Relaxed crystal structures

Au2TeS (Cm), relaxed in r2SCAN+rVV10:
{"group": "Cm", "cell": {"a": 8.369, "b": 3.754, "c": 6.428, "beta": 106.32}, "sites": [["Au", "2a", 0, 0, 0], ["Au", "2a", 0.5007, 0, 0.5342], ["Te", "2a", 0.6719, 0, 0.2561], ["S", "2a", 0.352, 0, 0.7906]]}

Er2SnTe (I41/amd), relaxed in r2SCAN+rVV10:
{"group": "I4_1/amd", "origin": 2, "cell": {"a": 6.108, "c": 12.284}, "sites": [["Er", "8e", 0, 0.25, 0.1197], ["Sn", "4a", 0, 0.75, 0.125], ["Te", "4b", 0, 0.25, 0.375]]}

Nd2InTe (Cmcm), relaxed in r2SCAN+rVV10:
{"group": "Cmcm", "cell": {"a": 4.616, "b": 24.416, "c": 4.431}, "sites": [["Nd", "4c", 0, 0.0641, 0.25], ["Nd", "4c", 0, 0.3233, 0.25], ["In", "4c", 0, 0.4587, 0.25], ["Te", "4c", 0, 0.1923, 0.25]]}

Nd2InTe (R-3m), relaxed in r2SCAN+rVV10:
{"group": "R-3m", "cell": {"a": 4.302, "c": 24.06}, "sites": [["Nd", "6c", 0, 0, 0.2491], ["In", "3a", 0, 0, 0], ["Te", "3b", 0, 0, 0.5]]}

Cd2TeS (Cm), relaxed in r2SCAN+rVV10:
{"group": "Cm", "cell": {"a": 14.49, "b": 4.381, "c": 7.548, "beta": 100.55}, "sites": [["Cd", "2a", 0, 0, 0], ["Cd", "2a", 0.2273, 0, 0.743], ["Cd", "2a", 0.4708, 0, 0.4469], ["Cd", "2a", 0.7432, 0, 0.2027], ["Te", "2a", 0.4247, 0, 0.7927], ["Te", "2a", 0.6679, 0, 0.522], ["S", "2a", 0.1787, 0, 0.048], ["S", "2a", 0.9211, 0, 0.2771]]}

Hg2TeS (Cm), relaxed in r2SCAN+rVV10:
{"group": "Cm", "cell": {"a": 14.629, "b": 4.398, "c": 7.558, "beta": 100.55}, "sites": [["Hg", "2a", 0, 0, 0], ["Hg", "2a", 0.2228, 0, 0.7506], ["Hg", "2a", 0.4666, 0, 0.4579], ["Hg", "2a", 0.7435, 0, 0.2193], ["Te", "2a", 0.4194, 0, 0.8005], ["Te", "2a", 0.6633, 0, 0.531], ["S", "2a", 0.1766, 0, 0.0587], ["S", "2a", 0.9198, 0, 0.2817]]}
